Relaxed surfaces of NiAs (P63/mmc)

Miller indices refer to the conventional cell with roughly a = 3.6 Å, c = 5.0 Å. A slab's termination, or an adsorbate's site, needn't be the most stable one. Unless it was free, the lattice is the bulk crystal's, which may come from another functional.

A (10-10) slab (20 As and 20 Ni atoms), relaxed in PBEsol:
40
Lattice="4.9462 0 0 0 7.1962 0 0 0 28.5215" pbc="T T F"
As 3.427 3.591 7.089
As 3.982 7.189 7.089
Ni 2.503 1.546 8.148
Ni 4.905 2.037 8.148
Ni 4.905 5.145 8.148
Ni 2.503 5.635 8.148
As 1.481 3.591 8.949
As 0.982 7.189 8.949
As 3.704 1.792 10.161
As 3.704 5.39 10.161
Ni 0.003 3.591 11.118
Ni 2.46 7.189 11.118
Ni 2.466 3.591 11.161
Ni 4.943 7.189 11.161
As 1.231 1.792 12.167
As 1.231 5.39 12.167
As 3.69 3.591 13.203
As 3.719 7.189 13.203
Ni 2.468 1.769 14.244
Ni 4.941 1.814 14.244
Ni 2.468 5.412 14.244
Ni 4.941 5.368 14.244
As 1.246 3.591 15.284
As 1.216 7.189 15.284
As 3.704 1.792 16.321
As 3.704 5.39 16.321
Ni 2.47 3.591 17.327
Ni 4.939 7.189 17.327
Ni 4.933 3.591 17.369
Ni 2.476 7.189 17.369
As 1.231 1.792 18.326
As 1.231 5.39 18.326
As 3.455 3.591 19.539
As 3.954 7.189 19.539
Ni 2.432 1.546 20.339
Ni 0.03 2.037 20.339
Ni 0.03 5.145 20.339
Ni 2.432 5.635 20.339
As 1.509 3.591 21.398
As 0.954 7.189 21.398

A (20-21) slab (32 As and 32 Ni atoms), relaxed in PBEsol with the first 24 atoms held:
64
Lattice="7.1962 0 0 1.799 10.3716 0 0 0 25.7445" pbc="T T F"
Ni 1.799 1.423 10.705
Ni 5.397 1.423 10.705
As 1.799 10.303 11.324
As 5.397 10.303 11.324
Ni 1.799 3.782 11.448
Ni 5.397 3.782 11.448
As 3.598 7.632 11.572
As 7.196 7.632 11.572
Ni 1.799 6.14 12.191
Ni 5.397 6.14 12.191
As 3.598 4.649 12.81
As 7.196 4.649 12.81
Ni 1.799 8.499 12.934
Ni 5.397 8.499 12.934
As 1.799 1.978 13.058
As 5.397 1.978 13.058
Ni 3.598 0.487 13.677
Ni 7.196 0.487 13.677
As 3.598 9.367 14.296
As 7.196 9.367 14.296
Ni 3.598 2.845 14.42
Ni 7.196 2.845 14.42
As 1.799 6.696 14.544
As 5.397 6.696 14.544
As 5.395 3.636 7.123
As 1.796 4.328 7.188
As 5.396 1.126 7.496
As 1.803 0.646 7.607
Ni 3.182 2.544 7.711
Ni 7.612 2.539 7.711
Ni 3.772 4.742 8.544
Ni 7.017 4.734 8.544
As 1.782 8.512 8.561
As 5.414 8.47 8.585
Ni 3.685 0.52 9.007
Ni 7.109 0.515 9.012
Ni 3.545 7.091 9.318
Ni 7.255 7.058 9.328
As 1.805 5.507 9.694
As 5.392 5.7 9.843
As 3.599 2.851 9.997
As 7.197 2.851 9.999
Ni 3.609 9.419 9.972
Ni 7.186 9.375 10.017
Ni 3.593 5.245 15.119
Ni 7.203 5.244 15.119
As 1.801 3.778 15.712
As 5.398 3.799 15.721
Ni 3.608 7.605 15.996
Ni 7.185 7.606 15.991
As 3.597 1.078 16.133
As 7.195 1.091 16.138
Ni 3.592 10.001 16.513
Ni 7.201 9.999 16.518
Ni 1.804 2.015 17.305
Ni 5.39 2.02 17.291
As 1.799 8.611 17.259
As 5.396 8.631 17.271
As 3.598 5.763 17.512
As 7.192 5.772 17.511
Ni 1.791 4.366 17.912
Ni 5.401 4.364 17.928
As 3.597 2.913 18.611
As 7.193 2.894 18.606

A (10-11) slab (24 As and 24 Ni atoms), relaxed in PBEsol:
48
Lattice="6.1165 0 0 -2.1166 6.8779 0 0 0 29.7989" pbc="T T F"
As 2.499 2.906 7.838
As 1.5 6.452 7.894
As -1.385 5.259 8.042
As -0.164 2.177 8.453
Ni 0.692 4.366 8.523
Ni 1.709 0.671 8.585
Ni 3.412 6.861 9.01
Ni 3.806 1.736 9.395
Ni 2.963 4.447 9.582
Ni -0.995 5.457 10.447
As 2.164 0.732 10.812
As 0.922 4.021 10.775
Ni -0.086 1.763 10.852
As 4.122 3.249 11.17
As 2.954 6.411 11.2
Ni 0.799 5.913 12.235
Ni 1.818 2.429 12.382
As -0.268 1.759 13.281
As -1.149 5.311 13.418
Ni 3.886 3.161 13.518
Ni 2.845 6.394 13.609
As 1.771 4.305 13.789
As 2.943 0.9 13.851
Ni 0.82 0.363 14.887
Ni -0.228 3.584 14.912
As 3.765 3.047 15.947
As 2.82 6.52 16.01
Ni 1.746 4.43 16.19
Ni 2.822 0.786 16.281
As -0.376 5.514 16.381
As 0.86 2.188 16.518
Ni 4.89 1.518 17.417
Ni 3.792 4.912 17.564
As 2.586 0.697 18.629
As 1.638 4.414 18.599
Ni 0.678 2.184 18.947
As 4.544 3.215 18.987
As 3.67 6.804 19.024
Ni -0.53 5.367 19.351
Ni 1.629 6.377 20.217
Ni 2.903 2.211 20.404
Ni 1.179 3.963 20.789
Ni 4.999 3.276 21.214
As 0.755 1.77 21.345
Ni 3.899 6.459 21.275
As -0.14 5.565 21.757
As 3.091 4.372 21.904
As 4.209 1.041 21.961

A (10-12) slab (14 As and 14 Ni atoms), relaxed in PBEsol:
28
Lattice="3.5981 0 0 0 7.9564 0 0 0 26.2486" pbc="T T F"
As 1.799 7.567 6.918
As 1.799 2.825 7.332
Ni 0 1.139 7.443
Ni 1.799 5.163 7.674
Ni 0 3.144 9.016
As 0 5.537 9.032
Ni 1.799 7.164 9.237
As 0 0.757 9.665
As 1.799 2.997 10.716
Ni 0 4.539 11.186
Ni 1.799 0.596 11.262
As 1.799 6.159 11.509
As 0 0.611 12.851
Ni 1.799 2.172 13.124
Ni 0 6.15 13.124
As 0 3.732 13.398
As 1.799 6.141 14.739
Ni 1.799 3.748 14.986
Ni 0 7.761 15.063
As 1.799 1.346 15.532
As 0 3.587 16.583
Ni 1.799 5.136 17.011
Ni 0 1.2 17.232
As 0 6.763 17.217
Ni 1.799 7.136 18.575
Ni 0 3.204 18.805
As 1.799 1.518 18.916
As 1.799 4.733 19.331

A (11-22) slab (32 As and 32 Ni atoms), relaxed in PBEsol with the first 20 atoms held:
64
Lattice="6.1165 0 0 0 12.4642 0 0 0 25.6187" pbc="T T F"
Ni 6 0 11.355
Ni 2.942 3.116 11.355
Ni 6 6.232 11.355
Ni 2.942 9.348 11.355
As 3.942 1.039 12.082
As 0.883 2.077 12.082
As 3.942 7.271 12.082
As 0.883 8.309 12.082
Ni 1.883 0 12.809
Ni 4.942 3.116 12.809
Ni 1.883 6.232 12.809
Ni 4.942 9.348 12.809
As 2.883 4.155 13.537
As 5.941 5.193 13.537
As 2.883 10.387 13.537
As 5.941 11.425 13.537
Ni 3.883 0 14.264
Ni 0.825 3.116 14.264
Ni 3.883 6.232 14.264
Ni 0.825 9.348 14.264
As 0.922 4.366 7.696
As 4.168 5.52 7.671
As 1.11 10.06 7.671
As 3.98 11.214 7.696
Ni 5.12 3.32 8.369
Ni 2.062 12.26 8.369
Ni 1.881 6.291 8.567
Ni 4.94 9.289 8.567
As 0.039 1.261 8.792
As 3.097 1.855 8.792
Ni 2.888 4.061 8.91
Ni 5.946 11.52 8.91
As 5.888 7.169 8.954
As 2.83 8.411 8.954
Ni 3.953 0.038 9.987
Ni 0.895 3.078 9.987
Ni 3.933 6.181 10.001
Ni 0.874 9.4 10.001
As 4.99 4.138 10.603
As 1.932 11.442 10.603
As 1.857 5.197 10.673
As 4.916 10.384 10.673
As 1.871 1.058 14.953
As 4.929 2.058 14.953
As 1.86 7.243 14.987
As 4.918 8.338 14.987
Ni 5.956 0.05 15.571
Ni 2.897 3.066 15.571
Ni 5.934 6.222 15.639
Ni 2.876 9.359 15.639
As 3.979 5.001 16.666
As 0.921 10.579 16.666
As 0.973 3.867 16.815
As 4.031 11.714 16.815
Ni 4.049 7.266 16.908
Ni 0.991 8.314 16.908
Ni 1.876 5.973 16.992
Ni 4.935 9.607 16.992
Ni 1.882 0.19 17.113
Ni 4.94 2.926 17.113
As 5.821 0.899 17.832
As 2.763 2.217 17.832
As 6.016 6.719 18.067
As 2.958 8.861 18.067

A (11-24) slab (22 As and 22 Ni atoms), relaxed in PBEsol:
44
Lattice="6.2321 0 0 0 8.7321 0 0 0 24.1705" pbc="T T F"
As 2.329 0.328 6.771
As 3.903 4.694 6.771
Ni 2.773 2.583 7.323
Ni 3.459 6.949 7.323
Ni 0.578 1.28 7.988
As 0.871 3.71 8.002
Ni 5.654 5.646 7.988
As 5.361 8.076 8.002
Ni 3.119 0.049 8.991
As 4.249 2.114 8.979
Ni 3.113 4.415 8.991
As 1.983 6.48 8.979
Ni 0.008 2.779 10.029
Ni 6.224 7.145 10.029
As 1.098 0.609 10.133
As 5.134 4.976 10.133
As 2.098 3.413 10.931
As 4.134 7.779 10.931
Ni 3.179 1.202 11.168
Ni 3.053 5.568 11.168
As 5.223 2.02 12.085
Ni 0 4.203 12.085
As 1.009 6.386 12.085
Ni 0 8.569 12.085
Ni 3.179 2.837 13.002
Ni 3.053 7.204 13.002
As 2.098 0.626 13.24
As 4.134 4.992 13.24
As 1.098 3.43 14.038
As 5.134 7.796 14.038
Ni 0.008 1.26 14.142
Ni 6.224 5.626 14.142
As 4.249 1.926 15.191
Ni 3.119 3.99 15.18
As 1.983 6.292 15.191
Ni 3.113 8.356 15.18
As 0.871 0.329 16.169
Ni 0.578 2.759 16.182
As 5.361 4.696 16.169
Ni 5.654 7.125 16.182
Ni 2.773 1.457 16.848
Ni 3.459 5.823 16.848
As 2.329 3.711 17.4
As 3.903 8.077 17.4

A (10-11) slab (36 As and 36 Ni atoms), relaxed in PBEsol with the first 27 atoms held:
72
Lattice="6.1165 0 0 2.9416 10.3168 0 0 0 29.7989" pbc="T T F"
Ni 1.883 2.462 12.263
Ni 6.941 5.901 12.263
Ni 5.883 9.34 12.263
As 5.941 1.828 13.361
As 4.883 5.267 13.361
As 3.825 8.706 13.361
Ni 3.883 3.077 13.581
Ni 2.825 6.516 13.581
Ni 7.883 9.955 13.581
As 2.883 0.887 13.801
As 1.825 4.326 13.801
As 6.883 7.765 13.801
Ni 0.825 0.254 14.899
Ni 5.883 3.693 14.899
Ni 4.825 7.132 14.899
As 3.825 3.059 15.998
As 2.767 6.498 15.998
As 7.825 9.937 15.998
Ni 2.825 0.869 16.218
Ni 1.767 4.308 16.218
Ni 6.825 7.747 16.218
As 0.767 2.118 16.437
As 5.825 5.557 16.437
As 4.767 8.996 16.437
Ni 4.825 1.485 17.536
Ni 3.767 4.924 17.536
Ni 2.708 8.363 17.536
As 4.134 8.794 7.604
As 2.935 2.781 8.027
As 1.84 6.264 8.045
As 6.973 9.598 7.986
As 6.098 1.983 8.308
As 5.022 5.173 8.347
Ni 6.019 7.5 8.339
Ni 2.115 0.574 8.362
Ni 7.049 4.085 8.48
Ni 3.824 6.998 9.087
Ni 2.897 10.134 9.07
Ni 4.05 1.318 9.594
Ni 3.013 4.617 9.599
Ni 7.862 8.087 9.792
As 1.993 0.59 10.668
As 5.836 7.471 10.679
Ni 6.088 1.865 10.827
As 7.064 4.054 10.75
Ni 4.986 5.271 10.886
Ni 3.839 8.742 11.012
As 3.989 3.091 11.137
As 2.842 6.508 11.187
As 7.919 10.012 11.189
As 6.609 7.665 18.567
As 2.81 0.88 18.684
As 1.689 4.363 18.709
Ni 0.697 2.035 18.923
Ni 4.68 9.093 18.918
As 4.758 3.343 19.012
As 3.707 6.813 19.023
As 8.621 10.178 19.013
Ni 5.686 5.494 19.131
Ni 2.745 2.814 20.157
Ni 7.779 6.435 20.17
Ni 6.853 9.174 20.296
Ni 2.187 0.567 20.934
Ni 5.882 0.021 21.266
As 6.714 2.258 21.348
Ni 4.809 3.776 21.257
Ni 3.921 6.491 21.297
As 4.673 8.715 21.35
As 6.061 5.654 21.6
As 2.589 4.624 21.661
As 4.077 1.465 21.86
As 8.193 8.074 21.887
